Relaxed crystal structures

Ge2Si (Imma), relaxed in r2SCAN:
{"group": "Imma", "cell": {"a": 3.954, "b": 3.949, "c": 16.773}, "sites": [["Si", "4e", 0, 0.25, 0.0395], ["Ge", "4e", 0, 0.25, 0.3783], ["Ge", "4e", 0, 0.25, 0.7074]]}

Ge2Si (Pmma), relaxed in r2SCAN:
{"group": "Pmma", "cell": {"a": 3.954, "b": 3.952, "c": 16.784}, "sites": [["Si", "2e", 0.25, 0, 0.0398], ["Si", "2f", 0.25, 0.5, 0.119], ["Ge", "2f", 0.25, 0.5, 0.799], ["Ge", "2e", 0.25, 0, 0.7133], ["Ge", "2e", 0.25, 0, 0.3719], ["Ge", "2f", 0.25, 0.5, 0.4573]]}

GaSiAs (Pmn21), relaxed in r2SCAN:
{"group": "Pmn2_1", "cell": {"a": 3.948, "b": 11.888, "c": 5.585}, "sites": [["Si", "2a", 0, 0.0783, 0], ["Si", "2a", 0, 0.922, 0.7394], ["Ga", "2a", 0, 0.761, 0.0033], ["As", "2a", 0, 0.2459, 0.7656], ["Ga", "2a", 0, 0.4149, 0.02], ["As", "2a", 0, 0.5848, 0.7739]]}

GaSiAs (Imm2), relaxed in r2SCAN:
{"group": "Imm2", "cell": {"a": 3.947, "b": 35.656, "c": 5.588}, "sites": [["Si", "2a", 0, 0, 0], ["Si", "2b", 0, 0.5, 0.7432], ["Si", "4d", 0, 0.4478, 0.0086], ["Si", "4d", 0, 0.0532, 0.7488], ["Ga", "4d", 0, 0.1068, 0.01], ["As", "4d", 0, 0.3918, 0.7727], ["Ga", "4d", 0, 0.3353, 0.0273], ["As", "4d", 0, 0.1654, 0.7812], ["Ga", "4d", 0, 0.2221, 0.0259], ["As", "4d", 0, 0.2788, 0.7792]]}

ZnSiSe (Pmn21), relaxed in r2SCAN:
{"group": "Pmn2_1", "cell": {"a": 3.924, "b": 11.932, "c": 5.606}, "sites": [["Si", "2a", 0, 0.0746, 0], ["Si", "2a", 0, 0.9217, 0.7374], ["Zn", "2a", 0, 0.7678, 0.0054], ["Se", "2a", 0, 0.2466, 0.7833], ["Zn", "2a", 0, 0.4152, 0.0436], ["Se", "2a", 0, 0.5841, 0.7981]]}

AlSi2C2N (Pmn21), relaxed in r2SCAN:
{"group": "Pmn2_1", "cell": {"a": 3.082, "b": 9.232, "c": 4.375}, "sites": [["Al", "2a", 0, 0.0846, 0.015], ["N", "2a", 0, 0.9125, 0.7737], ["Si", "2a", 0, 0.7482, -0.0023], ["C", "2a", 0, 0.2525, 0.7368], ["Si", "2a", 0, 0.4172, -0.0122], ["C", "2a", 0, 0.5853, 0.738]]}

AlSi2C2N (Pmn21), relaxed in r2SCAN:
{"group": "Pmn2_1", "cell": {"a": 3.083, "b": 18.484, "c": 4.367}, "sites": [["Al", "2a", 0, 0.0423, 0.025], ["N", "2a", 0, 0.9594, 0.7742], ["Al", "2a", 0, 0.874, 0.014], ["N", "2a", 0, 0.1268, 0.7734], ["Si", "2a", 0, 0.2094, 0.9974], ["C", "2a", 0, 0.7902, 0.7364], ["Si", "2a", 0, 0.708, 0.987], ["C", "2a", 0, 0.291, 0.7371], ["Si", "2a", 0, 0.3749, 0.9879], ["C", "2a", 0, 0.6245, 0.7379], ["Si", "2a", 0, 0.5415, 0.9876], ["C", "2a", 0, 0.4581, 0.7375]]}

AlSi4C4N (Pmn21), relaxed in r2SCAN:
{"group": "Pmn2_1", "cell": {"a": 3.081, "b": 15.395, "c": 4.367}, "sites": [["Al", "2a", 0, 0.0506, 0.015], ["N", "2a", 0, 0.9474, 0.7737], ["Si", "2a", 0, 0.8488, 0.998], ["C", "2a", 0, 0.1513, 0.737], ["Si", "2a", 0, 0.2502, 0.9879], ["C", "2a", 0, 0.7508, 0.738], ["Si", "2a", 0, 0.6502, 0.9885], ["C", "2a", 0, 0.3504, 0.7386], ["Si", "2a", 0, 0.4502, 0.9883], ["C", "2a", 0, 0.5502, 0.7383]]}

AlSi4C4N (Pmn21), relaxed in r2SCAN:
{"group": "Pmn2_1", "cell": {"a": 3.082, "b": 30.809, "c": 4.363}, "sites": [["Al", "2a", 0, 0.0254, 0.025], ["N", "2a", 0, 0.9756, 0.7744], ["Al", "2a", 0, 0.9244, 0.0141], ["N", "2a", 0, 0.0761, 0.7735], ["Si", "2a", 0, 0.1257, 0.9976], ["C", "2a", 0, 0.874, 0.7367], ["Si", "2a", 0, 0.8247, 0.9874], ["C", "2a", 0, 0.1747, 0.7375], ["Si", "2a", 0, 0.225, 0.9885], ["C", "2a", 0, 0.7747, 0.7385], ["Si", "2a", 0, 0.7248, 0.9883], ["C", "2a", 0, 0.275, 0.7383], ["Si", "2a", 0, 0.325, 0.9886], ["C", "2a", 0, 0.6749, 0.7385], ["Si", "2a", 0, 0.6249, 0.9886], ["C", "2a", 0, 0.375, 0.7385], ["Si", "2a", 0, 0.425, 0.9887], ["C", "2a", 0, 0.5749, 0.7386], ["Si", "2a", 0, 0.525, 0.9887], ["C", "2a", 0, 0.475, 0.7386]]}

AlSi4C4N (Cmc21), relaxed in r2SCAN:
{"group": "Cmc2_1", "cell": {"a": 3.079, "b": 26.678, "c": 5.044}, "sites": [["Al", "4a", 0, 0.2663, 0.01], ["N", "4a", 0, 0.2697, 0.392], ["Si", "4a", 0, 0.0668, -0.0042], ["C", "4a", 0, 0.066, 0.3715], ["Si", "4a", 0, 0.467, -0.0048], ["C", "4a", 0, 0.4663, 0.3713], ["Si", "4a", 0, 0.6659, 0.0002], ["C", "4a", 0, 0.6651, 0.3696], ["Si", "4a", 0, 0.8671, -0.0069], ["C", "4a", 0, 0.8661, 0.3703]]}
